Relaxed structures from a DFT study of the Si adatom on Si-terminated MnP-type PdSi(100)

They can include metastable forms and reference structures, such as a clean host or a free molecule. Learned potentials proposed many of the starting structures, and made any amorphous part.

A slab (Pd48Si43), relaxed in r2SCAN with the first 42 atoms held:
91
Lattice="10.3501 -6.1305 0 10.3501 6.1305 0 0 0 24" pbc="T T F"
Pd 7.763 -4.237 6.533
Pd 11.213 -4.237 6.533
Pd 6.038 -1.894 6.5
Pd 9.488 -1.894 6.5
Pd 12.938 -1.894 6.5
Pd 16.388 -1.894 6.5
Pd 4.313 1.894 6.533
Pd 7.763 1.894 6.533
Pd 11.213 1.894 6.533
Pd 14.663 1.894 6.533
Pd 9.488 4.237 6.5
Pd 12.938 4.237 6.5
Si 0.862 -0.443 7.499
Si 4.313 -0.443 7.499
Si 7.763 -0.443 7.499
Si 11.213 -0.443 7.499
Si 14.663 -0.443 7.499
Si 18.113 -0.443 7.499
Si 6.038 -3.508 8.326
Si 9.488 -3.508 8.326
Si 12.938 -3.508 8.326
Si 6.038 2.622 8.326
Si 9.488 2.622 8.326
Si 12.938 2.622 8.326
Pd 11.213 -4.959 9.325
Pd 2.587 -1.171 9.292
Pd 6.038 -1.171 9.292
Pd 9.488 -1.171 9.292
Pd 12.938 -1.171 9.292
Pd 16.388 -1.171 9.292
Pd 4.313 1.171 9.325
Pd 7.763 1.171 9.325
Pd 11.213 1.171 9.325
Pd 14.663 1.171 9.325
Pd 18.113 1.171 9.325
Pd 9.488 4.959 9.292
Si 7.763 -2.622 10.29
Si 11.213 -2.622 10.29
Si 14.663 -2.622 10.29
Si 7.763 3.508 10.29
Si 11.213 3.508 10.29
Si 14.663 3.508 10.29
Si 2.596 0.447 11.151
Si 6.047 0.415 11.165
Si 9.478 0.427 11.158
Si 12.928 0.412 11.165
Si 16.399 0.41 11.154
Si 19.829 0.414 11.169
Pd 9.447 -1.901 12.021
Pd 12.945 4.243 12.013
Pd 7.749 -4.258 12.092
Pd 11.212 -4.217 12.088
Pd 6.046 -1.929 12.108
Pd 12.937 -1.916 12.062
Pd 16.43 -1.905 12.095
Pd 4.335 1.895 12.088
Pd 7.759 1.861 12.098
Pd 11.196 1.879 12.093
Pd 14.671 1.872 12.084
Pd 9.485 4.212 12.105
Si 14.69 -0.455 13.119
Si 0.853 -0.393 13.108
Si 4.344 -0.422 13.119
Si 7.725 -0.47 13.221
Si 11.17 -0.487 13.169
Si 18.162 -0.447 13.198
Si 9.506 -3.441 13.877
Si 12.932 2.697 13.881
Si 6.052 -3.585 14.006
Si 12.841 -3.458 14.012
Si 6.03 2.583 13.991
Si 9.582 2.583 14.024
Pd 9.447 -1.165 14.809
Pd 2.58 -1.058 14.752
Pd 13.017 -1.127 14.768
Pd 11.144 -4.858 14.876
Pd 5.928 -1.269 14.924
Pd 16.392 -1.148 14.872
Pd 11.339 1.208 14.875
Pd 14.582 1.249 14.859
Pd 18.212 1.248 14.903
Pd 4.23 1.288 14.853
Pd 7.797 1.286 14.887
Pd 9.596 4.877 14.917
Si 14.668 -2.599 15.703
Si 7.767 3.549 15.729
Si 7.731 -2.526 15.841
Si 11.435 3.532 15.883
Si 14.418 3.538 15.857
Si 9.662 -3.67 16.375
Si 12.944 1.734 16.686

A slab (Pd48Si43), relaxed in r2SCAN with the first 42 atoms held:
91
Lattice="10.3501 -6.1305 0 10.3501 6.1305 0 0 0 24" pbc="T T F"
Pd 7.763 -4.237 6.533
Pd 11.213 -4.237 6.533
Pd 6.038 -1.894 6.5
Pd 9.488 -1.894 6.5
Pd 12.938 -1.894 6.5
Pd 16.388 -1.894 6.5
Pd 4.313 1.894 6.533
Pd 7.763 1.894 6.533
Pd 11.213 1.894 6.533
Pd 14.663 1.894 6.533
Pd 9.488 4.237 6.5
Pd 12.938 4.237 6.5
Si 0.862 -0.443 7.499
Si 4.313 -0.443 7.499
Si 7.763 -0.443 7.499
Si 11.213 -0.443 7.499
Si 14.663 -0.443 7.499
Si 18.113 -0.443 7.499
Si 6.038 -3.508 8.326
Si 9.488 -3.508 8.326
Si 12.938 -3.508 8.326
Si 6.038 2.622 8.326
Si 9.488 2.622 8.326
Si 12.938 2.622 8.326
Pd 11.213 -4.959 9.325
Pd 2.587 -1.171 9.292
Pd 6.038 -1.171 9.292
Pd 9.488 -1.171 9.292
Pd 12.938 -1.171 9.292
Pd 16.388 -1.171 9.292
Pd 4.313 1.171 9.325
Pd 7.763 1.171 9.325
Pd 11.213 1.171 9.325
Pd 14.663 1.171 9.325
Pd 18.113 1.171 9.325
Pd 9.488 4.959 9.292
Si 7.763 -2.622 10.29
Si 11.213 -2.622 10.29
Si 14.663 -2.622 10.29
Si 7.763 3.508 10.29
Si 11.213 3.508 10.29
Si 14.663 3.508 10.29
Si 2.582 0.438 11.15
Si 6.039 0.399 11.17
Si 9.474 0.419 11.156
Si 12.932 0.444 11.157
Si 16.406 0.417 11.163
Si 19.821 0.408 11.166
Pd 12.944 -1.885 12.012
Pd 12.927 4.233 12.013
Pd 7.768 -4.267 12.104
Pd 11.183 -4.255 12.094
Pd 6.089 -1.921 12.066
Pd 9.48 -1.916 12.107
Pd 16.394 -1.919 12.101
Pd 7.739 1.85 12.099
Pd 4.335 1.878 12.088
Pd 11.178 1.915 12.077
Pd 14.685 1.91 12.084
Pd 9.432 4.219 12.114
Si 0.852 -0.477 13.143
Si 4.303 -0.489 13.138
Si 11.207 -0.379 13.099
Si 14.689 -0.401 13.128
Si 7.829 -0.485 13.243
Si 18.057 -0.451 13.221
Si 12.953 -3.442 13.878
Si 12.985 2.705 13.862
Si 9.551 -3.572 14.025
Si 5.978 -3.493 13.979
Si 5.965 2.567 14.003
Si 9.534 2.566 13.993
Pd 2.573 -1.181 14.831
Pd 6.064 -1.143 14.771
Pd 12.921 -1.106 14.756
Pd 11.34 -4.915 14.866
Pd 16.28 -1.252 14.926
Pd 9.694 -1.245 14.905
Pd 4.206 1.197 14.866
Pd 7.761 1.273 14.889
Pd 11.341 1.296 14.886
Pd 14.613 1.274 14.871
Pd 18.064 1.304 14.888
Pd 9.462 4.955 14.893
Si 7.804 -2.517 15.65
Si 7.728 3.521 15.74
Si 11.464 -2.636 15.91
Si 14.442 -2.622 15.877
Si 11.162 3.598 15.867
Si 13.188 2.594 16.337
Si 12.96 -4.458 16.702

A slab (Pd48Si43), relaxed in r2SCAN with the first 42 atoms held:
91
Lattice="10.3501 -6.1305 0 10.3501 6.1305 0 0 0 24" pbc="T T F"
Pd 7.763 -4.237 6.533
Pd 11.213 -4.237 6.533
Pd 6.038 -1.894 6.5
Pd 9.488 -1.894 6.5
Pd 12.938 -1.894 6.5
Pd 16.388 -1.894 6.5
Pd 4.313 1.894 6.533
Pd 7.763 1.894 6.533
Pd 11.213 1.894 6.533
Pd 14.663 1.894 6.533
Pd 9.488 4.237 6.5
Pd 12.938 4.237 6.5
Si 0.862 -0.443 7.499
Si 4.313 -0.443 7.499
Si 7.763 -0.443 7.499
Si 11.213 -0.443 7.499
Si 14.663 -0.443 7.499
Si 18.113 -0.443 7.499
Si 6.038 -3.508 8.326
Si 9.488 -3.508 8.326
Si 12.938 -3.508 8.326
Si 6.038 2.622 8.326
Si 9.488 2.622 8.326
Si 12.938 2.622 8.326
Pd 11.213 -4.959 9.325
Pd 2.587 -1.171 9.292
Pd 6.038 -1.171 9.292
Pd 9.488 -1.171 9.292
Pd 12.938 -1.171 9.292
Pd 16.388 -1.171 9.292
Pd 4.313 1.171 9.325
Pd 7.763 1.171 9.325
Pd 11.213 1.171 9.325
Pd 14.663 1.171 9.325
Pd 18.113 1.171 9.325
Pd 9.488 4.959 9.292
Si 7.763 -2.622 10.29
Si 11.213 -2.622 10.29
Si 14.663 -2.622 10.29
Si 7.763 3.508 10.29
Si 11.213 3.508 10.29
Si 14.663 3.508 10.29
Si 2.59 0.443 11.14
Si 6.026 0.401 11.179
Si 9.49 0.419 11.159
Si 12.932 0.423 11.17
Si 16.4 0.407 11.162
Si 19.829 0.415 11.159
Pd 12.954 4.238 12.032
Pd 7.771 -4.263 12.098
Pd 11.2 -4.248 12.106
Pd 6.048 -1.932 12.055
Pd 9.484 -1.912 12.076
Pd 12.918 -1.905 12.063
Pd 16.391 -1.927 12.071
Pd 4.306 1.879 12.088
Pd 7.743 1.87 12.086
Pd 11.2 1.904 12.094
Pd 14.692 1.895 12.084
Pd 9.465 4.217 12.098
Si 0.867 -0.443 13.089
Si 7.773 -0.437 13.139
Si 14.661 -0.423 13.116
Si 4.313 -0.485 13.195
Si 18.087 -0.465 13.167
Si 11.207 -0.414 13.171
Si 12.954 2.648 13.836
Si 5.961 -3.484 14.001
Si 9.465 -3.52 13.993
Si 12.961 -3.487 13.954
Si 5.998 2.588 13.972
Si 9.541 2.611 14.009
Pd 2.496 -1.19 14.81
Pd 6.132 -1.125 14.759
Pd 11.238 -4.89 14.876
Pd 9.476 -1.16 14.863
Pd 12.977 -1.186 14.867
Pd 16.307 -1.177 14.868
Pd 4.281 1.241 14.878
Pd 14.598 1.247 14.867
Pd 7.777 1.297 14.869
Pd 11.306 1.264 14.918
Pd 18.05 1.259 14.857
Pd 9.504 4.979 14.878
Si 7.744 -2.607 15.717
Si 11.219 -2.58 15.738
Si 7.69 3.552 15.728
Si 14.647 -2.658 15.827
Si 11.1 3.462 16.038
Si 13.302 2.706 16.279
Si 1 -0.357 16.626

A slab (Pd48Si43), relaxed in r2SCAN with the first 42 atoms held:
91
Lattice="10.3501 -6.1305 0 10.3501 6.1305 0 0 0 24" pbc="T T F"
Pd 7.763 -4.237 6.533
Pd 11.213 -4.237 6.533
Pd 6.038 -1.894 6.5
Pd 9.488 -1.894 6.5
Pd 12.938 -1.894 6.5
Pd 16.388 -1.894 6.5
Pd 4.313 1.894 6.533
Pd 7.763 1.894 6.533
Pd 11.213 1.894 6.533
Pd 14.663 1.894 6.533
Pd 9.488 4.237 6.5
Pd 12.938 4.237 6.5
Si 0.862 -0.443 7.499
Si 4.313 -0.443 7.499
Si 7.763 -0.443 7.499
Si 11.213 -0.443 7.499
Si 14.663 -0.443 7.499
Si 18.113 -0.443 7.499
Si 6.038 -3.508 8.326
Si 9.488 -3.508 8.326
Si 12.938 -3.508 8.326
Si 6.038 2.622 8.326
Si 9.488 2.622 8.326
Si 12.938 2.622 8.326
Pd 11.213 -4.959 9.325
Pd 2.587 -1.171 9.292
Pd 6.038 -1.171 9.292
Pd 9.488 -1.171 9.292
Pd 12.938 -1.171 9.292
Pd 16.388 -1.171 9.292
Pd 4.313 1.171 9.325
Pd 7.763 1.171 9.325
Pd 11.213 1.171 9.325
Pd 14.663 1.171 9.325
Pd 18.113 1.171 9.325
Pd 9.488 4.959 9.292
Si 7.763 -2.622 10.29
Si 11.213 -2.622 10.29
Si 14.663 -2.622 10.29
Si 7.763 3.508 10.29
Si 11.213 3.508 10.29
Si 14.663 3.508 10.29
Si 2.579 0.448 11.155
Si 6.046 0.408 11.163
Si 9.492 0.411 11.16
Si 12.936 0.426 11.166
Si 16.393 0.408 11.168
Si 19.816 0.416 11.159
Pd 12.941 -1.902 12.047
Pd 12.93 4.237 12.042
Pd 7.754 -4.254 12.098
Pd 11.174 -4.246 12.1
Pd 6.052 -1.921 12.061
Pd 9.474 -1.914 12.082
Pd 16.395 -1.923 12.076
Pd 4.336 1.881 12.097
Pd 7.757 1.865 12.092
Pd 11.195 1.903 12.081
Pd 14.682 1.9 12.089
Pd 9.467 4.216 12.1
Si 0.851 -0.452 13.128
Si 4.302 -0.472 13.137
Si 11.222 -0.411 13.14
Si 7.788 -0.468 13.174
Si 14.679 -0.429 13.155
Si 18.091 -0.446 13.165
Si 12.962 2.658 13.847
Si 12.95 -3.465 13.904
Si 9.487 -3.554 13.996
Si 5.954 -3.494 13.987
Si 6.021 2.571 13.976
Si 9.55 2.567 13.986
Pd 6.085 -1.148 14.764
Pd 11.309 -4.904 14.891
Pd 9.568 -1.193 14.875
Pd 12.941 -1.204 14.884
Pd 16.385 -1.218 14.896
Pd 2.565 -1.128 14.858
Pd 4.217 1.201 14.899
Pd 14.594 1.246 14.88
Pd 7.799 1.254 14.877
Pd 11.335 1.263 14.903
Pd 18.034 1.278 14.873
Pd 9.45 4.933 14.887
Si 7.775 -2.572 15.688
Si 11.258 -2.646 15.794
Si 14.647 -2.647 15.794
Si 7.735 3.479 15.778
Si 11.134 3.56 15.892
Si 13.247 2.701 16.304
Si 2.592 0.56 16.593
